Relaxed surfaces of ScNi3Si2 (Pmmn)

Miller indices refer to the conventional cell with roughly a = 10.6 Å, b = 3.6 Å, c = 12.2 Å. A slab's termination, or an adsorbate's site, needn't be the most stable one. Unless it was free, the lattice is the bulk crystal's, which may come from another functional.

A (001) slab (18 Ni, 6 Sc and 12 Si atoms), relaxed in RPBE:
36
Lattice="3.7109 0 0 0 10.5713 0 0 0 26.9128" pbc="T T F"
Sc 2.783 7.929 7.873
Ni 2.783 0.548 8.229
Ni 2.783 4.738 8.229
Si 0.928 5.892 8.539
Si 0.928 9.965 8.539
Si 2.783 2.643 9.202
Ni 0.928 7.929 9.573
Ni 0.928 1.368 9.834
Ni 0.928 3.918 9.834
Sc 2.783 5.922 10.84
Sc 2.783 9.935 10.84
Ni 2.783 2.643 11.536
Si 0.928 7.929 11.793
Si 0.928 1.101 12.117
Si 0.928 4.185 12.117
Ni 2.783 7.929 13.11
Ni 0.928 6.17 13.324
Ni 0.928 9.687 13.324
Ni 2.783 0.885 13.588
Ni 2.783 4.401 13.588
Ni 0.928 2.643 13.802
Si 2.783 6.386 14.796
Si 2.783 9.471 14.796
Si 2.783 2.643 15.12
Ni 0.928 7.929 15.376
Sc 0.928 0.637 16.073
Sc 0.928 4.649 16.073
Ni 2.783 6.653 17.079
Ni 2.783 9.204 17.079
Ni 2.783 2.643 17.34
Si 0.928 7.929 17.711
Si 2.783 0.606 18.374
Si 2.783 4.68 18.374
Ni 0.928 5.834 18.683
Ni 0.928 10.023 18.683
Sc 0.928 2.643 19.04

A (001) slab with H added as an adsorbate (1 H, 36 Ni, 12 Sc and 24 Si atoms), relaxed in RPBE with the first 36 atoms held:
73
Lattice="7.4218 0 0 0 10.5713 0 0 0 26.9128" pbc="T T F"
Sc 2.783 7.929 6.623
Sc 6.494 7.929 6.623
Ni 2.783 0.548 6.979
Ni 6.494 0.548 6.979
Ni 2.783 4.738 6.979
Ni 6.494 4.738 6.979
Si 0.928 5.892 7.289
Si 4.639 5.892 7.289
Si 0.928 9.965 7.289
Si 4.639 9.965 7.289
Si 2.783 2.643 7.952
Si 6.494 2.643 7.952
Ni 0.928 7.929 8.323
Ni 4.639 7.929 8.323
Ni 0.928 1.368 8.584
Ni 4.639 1.368 8.584
Ni 0.928 3.918 8.584
Ni 4.639 3.918 8.584
Sc 2.783 5.922 9.59
Sc 6.494 5.922 9.59
Sc 2.783 9.935 9.59
Sc 6.494 9.935 9.59
Ni 2.783 2.643 10.286
Ni 6.494 2.643 10.286
Si 0.928 7.929 10.543
Si 4.639 7.929 10.543
Si 0.928 1.101 10.867
Si 4.639 1.101 10.867
Si 0.928 4.185 10.867
Si 4.639 4.185 10.867
Ni 2.783 7.929 11.86
Ni 6.494 7.929 11.86
Ni 0.928 6.17 12.074
Ni 4.639 6.17 12.074
Ni 0.928 9.687 12.074
Ni 4.639 9.687 12.074
Ni 2.783 0.889 12.345
Ni 6.494 0.886 12.324
Ni 2.783 4.397 12.345
Ni 6.494 4.4 12.324
Ni 0.939 2.643 12.562
Ni 4.627 2.643 12.562
Si 6.494 6.375 13.54
Si 6.494 9.482 13.54
Si 2.783 6.385 13.551
Si 2.783 9.472 13.551
Si 6.494 2.643 13.847
Si 2.783 2.643 13.905
Ni 0.926 7.929 14.121
Ni 4.64 7.929 14.121
Sc 0.936 0.645 14.839
Sc 4.63 0.645 14.839
Sc 0.936 4.641 14.839
Sc 4.63 4.641 14.839
Ni 2.783 6.652 15.835
Ni 6.494 6.662 15.811
Ni 2.783 9.205 15.835
Ni 6.494 9.195 15.811
Ni 2.783 2.643 16.139
Ni 6.494 2.643 16.054
Si 0.929 7.929 16.455
Si 4.638 7.929 16.455
Si 2.783 0.641 17.148
Si 6.494 0.595 17.065
Si 2.783 4.645 17.148
Si 6.494 4.691 17.065
Ni 0.932 5.83 17.415
Ni 4.634 5.83 17.415
Ni 0.932 10.027 17.415
Ni 4.634 10.027 17.415
Sc 0.74 2.643 17.996
Sc 4.826 2.643 17.996
H 6.494 2.643 19.204

A (001) slab with H added as an adsorbate (1 H, 36 Ni, 12 Sc and 24 Si atoms), relaxed in RPBE with the first 36 atoms held:
73
Lattice="7.4218 0 0 0 10.5713 0 0 0 26.9128" pbc="T T F"
Sc 2.783 7.929 6.623
Sc 6.494 7.929 6.623
Ni 2.783 0.548 6.979
Ni 6.494 0.548 6.979
Ni 2.783 4.738 6.979
Ni 6.494 4.738 6.979
Si 0.928 5.892 7.289
Si 4.639 5.892 7.289
Si 0.928 9.965 7.289
Si 4.639 9.965 7.289
Si 2.783 2.643 7.952
Si 6.494 2.643 7.952
Ni 0.928 7.929 8.323
Ni 4.639 7.929 8.323
Ni 0.928 1.368 8.584
Ni 4.639 1.368 8.584
Ni 0.928 3.918 8.584
Ni 4.639 3.918 8.584
Sc 2.783 5.922 9.59
Sc 6.494 5.922 9.59
Sc 2.783 9.935 9.59
Sc 6.494 9.935 9.59
Ni 2.783 2.643 10.286
Ni 6.494 2.643 10.286
Si 0.928 7.929 10.543
Si 4.639 7.929 10.543
Si 0.928 1.101 10.867
Si 4.639 1.101 10.867
Si 0.928 4.185 10.867
Si 4.639 4.185 10.867
Ni 2.783 7.929 11.86
Ni 6.494 7.929 11.86
Ni 0.928 6.17 12.074
Ni 4.639 6.17 12.074
Ni 0.928 9.687 12.074
Ni 4.639 9.687 12.074
Ni 2.781 0.886 12.337
Ni 6.497 0.886 12.337
Ni 2.781 4.406 12.342
Ni 6.496 4.406 12.342
Ni 0.928 2.646 12.549
Ni 4.639 2.647 12.566
Si 2.782 9.463 13.544
Si 6.495 9.463 13.544
Si 2.786 6.393 13.554
Si 6.491 6.393 13.554
Si 2.786 2.649 13.872
Si 6.491 2.649 13.872
Ni 0.928 7.929 14.145
Ni 4.639 7.925 14.122
Sc 0.928 0.619 14.753
Sc 4.639 0.64 14.752
Sc 4.639 4.65 14.837
Sc 0.928 4.682 14.806
Ni 2.768 6.658 15.844
Ni 6.51 6.658 15.844
Ni 2.757 9.209 15.832
Ni 6.52 9.209 15.832
Ni 2.504 2.645 16.08
Ni 6.773 2.645 16.08
Si 4.639 7.92 16.461
Si 0.928 7.964 16.496
Si 2.777 0.616 17.013
Si 6.5 0.616 17.013
Si 2.714 4.671 17.137
Si 6.563 4.671 17.137
Ni 4.639 10.073 17.337
Ni 4.639 5.757 17.358
Sc 4.639 2.656 17.545
Ni 0.928 5.91 17.521
Ni 0.928 10.089 17.599
Sc 0.928 2.611 18.066
H 0.928 0.549 18.789

A (001) slab with H added as an adsorbate (1 H, 36 Ni, 12 Sc and 24 Si atoms), relaxed in RPBE with the first 36 atoms held:
73
Lattice="7.4218 0 0 0 10.5713 0 0 0 26.9128" pbc="T T F"
Sc 2.783 7.929 6.623
Sc 6.494 7.929 6.623
Ni 2.783 0.548 6.979
Ni 6.494 0.548 6.979
Ni 2.783 4.738 6.979
Ni 6.494 4.738 6.979
Si 0.928 5.892 7.289
Si 4.639 5.892 7.289
Si 0.928 9.965 7.289
Si 4.639 9.965 7.289
Si 2.783 2.643 7.952
Si 6.494 2.643 7.952
Ni 0.928 7.929 8.323
Ni 4.639 7.929 8.323
Ni 0.928 1.368 8.584
Ni 4.639 1.368 8.584
Ni 0.928 3.918 8.584
Ni 4.639 3.918 8.584
Sc 2.783 5.922 9.59
Sc 6.494 5.922 9.59
Sc 2.783 9.935 9.59
Sc 6.494 9.935 9.59
Ni 2.783 2.643 10.286
Ni 6.494 2.643 10.286
Si 0.928 7.929 10.543
Si 4.639 7.929 10.543
Si 0.928 1.101 10.867
Si 4.639 1.101 10.867
Si 0.928 4.185 10.867
Si 4.639 4.185 10.867
Ni 2.783 7.929 11.86
Ni 6.494 7.929 11.86
Ni 0.928 6.17 12.074
Ni 4.639 6.17 12.074
Ni 0.928 9.687 12.074
Ni 4.639 9.687 12.074
Ni 2.783 0.889 12.34
Ni 6.494 0.889 12.34
Ni 2.783 4.396 12.34
Ni 6.494 4.396 12.34
Ni 0.928 2.643 12.559
Ni 4.639 2.643 12.575
Si 2.789 6.385 13.542
Si 6.488 6.385 13.542
Si 2.789 9.472 13.542
Si 6.488 9.472 13.542
Si 2.781 2.643 13.886
Si 6.497 2.643 13.886
Ni 0.928 7.929 14.11
Ni 4.639 7.929 14.126
Sc 0.928 0.605 14.809
Sc 4.639 0.644 14.829
Sc 4.639 4.642 14.829
Sc 0.928 4.681 14.809
Ni 2.79 6.659 15.818
Ni 6.487 6.659 15.818
Ni 2.79 9.198 15.818
Ni 6.487 9.198 15.818
Ni 2.571 2.643 16.1
Ni 6.707 2.643 16.1
Si 0.928 7.929 16.43
Si 4.639 7.929 16.474
Si 2.739 0.611 17.09
Si 6.538 0.611 17.09
Si 2.739 4.675 17.09
Si 6.538 4.675 17.09
Ni 4.639 5.783 17.378
Ni 4.639 10.074 17.378
Ni 0.928 5.884 17.456
Ni 0.928 9.973 17.456
Sc 4.639 2.643 17.651
Sc 0.928 2.643 18.211
H 0.928 2.643 20.072
